Relaxed surfaces of K2NbTaO6 (P4mm)

Miller indices refer to the conventional cell with roughly a = 5.6 Å, c = 4.1 Å. A slab's termination, or an adsorbate's site, needn't be the most stable one. Unless it was free, the lattice is the bulk crystal's, which may come from another functional.

A (001) slab (6 K, 3 Nb, 18 O and 3 Ta atoms), relaxed in r2SCAN with the first 10 atoms held:
30
Lattice="5.6329 0 0 0 5.6329 0 0 0 25.7421" pbc="T T F"
O 1.409 1.409 11.824
O 4.224 1.409 11.824
O 1.409 4.224 11.824
O 4.224 4.224 11.824
Ta 2.816 2.816 11.928
Nb 0 0 11.969
O 0 0 13.828
O 2.816 2.816 13.839
K 2.816 0 13.918
K 0 2.816 13.918
O 1.414 1.414 7.6
O 4.219 1.414 7.6
O 1.414 4.219 7.6
O 4.219 4.219 7.6
Nb 0 0 7.853
Ta 2.816 2.816 7.868
O 0 0 9.649
O 2.816 2.816 9.691
K 2.816 0 9.843
K 0 2.816 9.843
O 1.407 1.407 15.924
O 4.226 1.407 15.924
O 1.407 4.226 15.924
O 4.226 4.226 15.924
Ta 2.816 2.816 16.115
Nb 0 0 16.154
O 2.816 2.816 17.94
O 0 0 17.962
K 2.816 0 18.1
K 0 2.816 18.1

A (110) slab (6 K, 3 Nb, 18 O and 3 Ta atoms), relaxed in r2SCAN:
30
Lattice="4.0439 0 0 0 7.9661 0 0 0 27.5125" pbc="T T F"
K 4.002 1.773 7.599
O 1.963 0.123 7.717
O 1.92 2.156 9.475
Nb 2.035 7.86 9.474
O 3.962 4.016 9.621
O 1.917 5.915 9.582
O 3.941 0.055 9.694
Ta 2.066 3.989 9.899
K 0 1.837 11.69
O 1.993 3.968 11.734
K 4.043 6.127 11.704
O 1.963 0.022 11.788
O 3.98 0 13.756
O 1.966 2.049 13.756
Nb 2.151 3.969 13.756
O 3.988 3.988 13.756
O 1.964 5.926 13.756
Ta 2.033 7.956 13.756
O 1.963 0.022 15.725
K 0 1.837 15.823
O 1.993 3.968 15.778
K 4.043 6.127 15.808
Ta 2.066 3.989 17.613
O 3.941 0.055 17.819
O 3.962 4.016 17.891
O 1.917 5.915 17.931
O 1.92 2.156 18.038
Nb 2.035 7.86 18.038
O 1.963 0.123 19.796
K 4.002 1.773 19.913

A (101) slab (8 K, 4 Nb, 24 O and 4 Ta atoms), relaxed in r2SCAN with the first 13 atoms held:
40
Lattice="5.6329 0 0 0 6.9342 0 0 0 28.7001" pbc="T T F"
Nb 0 5.936 12.005
O 1.409 4.707 12.709
O 4.224 4.707 12.709
O 0 0.087 13.515
K 2.816 0.139 13.588
Ta 2.816 3.625 13.614
O 1.409 2.421 14.35
O 4.224 2.421 14.35
O 2.816 4.739 15.167
K 0 4.785 15.231
Nb 0 1.361 15.29
O 1.409 0.131 15.994
O 4.224 0.131 15.994
O 5.631 4.156 7.35
K 5.631 6.768 8.089
O 2.818 6.85 8.8
Nb 0 3.414 8.942
O 1.477 2.342 9.362
O 4.158 2.342 9.364
Ta 2.816 1.053 10.181
O 0 4.8 10.195
K 2.817 4.652 10.33
O 1.395 0.103 11.158
O 4.238 0.103 11.159
K 0 2.388 11.987
O 2.816 2.474 12.029
Ta 2.816 5.913 16.73
K 2.817 2.509 16.752
O 0 2.392 16.857
O 1.431 4.787 17.632
O 4.204 4.789 17.63
O 2.817 0.145 18.48
K 0 0.244 18.469
Nb 0 3.897 18.637
O 1.336 2.569 19.474
O 4.29 2.575 19.473
Ta 2.815 1.486 19.799
O 0 5.015 20.009
K 2.824 5.039 20.745
O 2.818 0.67 21.374

A (102) slab (12 K, 6 Nb, 36 O and 6 Ta atoms), relaxed in r2SCAN with the first 22 atoms held:
60
Lattice="5.6329 0 0 0 11.9696 0 0 0 26.9784" pbc="T T F"
O 1.409 0.697 11.586
O 4.224 0.697 11.586
K 0 5.382 12.13
O 2.816 5.356 12.055
Ta 2.816 11.378 12.16
O 1.409 10.018 12.537
O 4.224 10.018 12.537
O 0 2.701 12.997
K 2.816 2.731 13.081
Nb 0 8.741 13.15
O 1.409 7.365 13.489
O 4.224 7.365 13.489
K 0 0.081 14.033
O 2.816 0.054 13.958
Ta 2.816 6.076 14.063
O 1.409 4.717 14.44
O 4.224 4.717 14.44
O 0 9.369 14.9
K 2.816 9.399 14.984
Nb 0 3.439 15.053
O 1.409 2.064 15.392
O 4.224 2.064 15.392
O 2.817 10.955 7.288
K 0 3.816 8.036
O 2.817 3.919 8.313
O 1.291 8.592 8.53
O 4.345 8.594 8.531
Ta 2.817 9.679 8.51
K 2.816 1.247 8.831
O 0 1.407 9.283
Nb 0 7.308 9.434
O 1.378 6.046 9.585
O 4.254 6.047 9.584
Ta 2.816 4.554 10.004
K 0 10.802 10.106
O 2.816 10.581 10.166
O 1.395 3.41 10.635
O 4.239 3.411 10.635
Nb 0 2.028 10.991
O 0 8.021 11.131
K 2.816 7.896 11.219
K 0.001 6.861 15.818
Ta 2.817 0.793 15.952
O 2.818 6.695 16.021
O 1.426 11.332 16.383
O 4.209 11.333 16.383
K 2.815 3.945 16.978
O 5.629 4.191 16.995
Nb 0 10.257 17.059
O 1.439 8.72 17.51
O 4.199 8.72 17.502
O 2.817 1.387 17.701
Ta 2.819 7.474 17.702
K 0 1.572 18.217
O 1.535 6.204 18.633
O 4.105 6.216 18.645
Nb 0 5.131 18.661
O 5.632 10.898 18.727
K 2.816 11.001 18.94
O 0.001 3.877 19.877
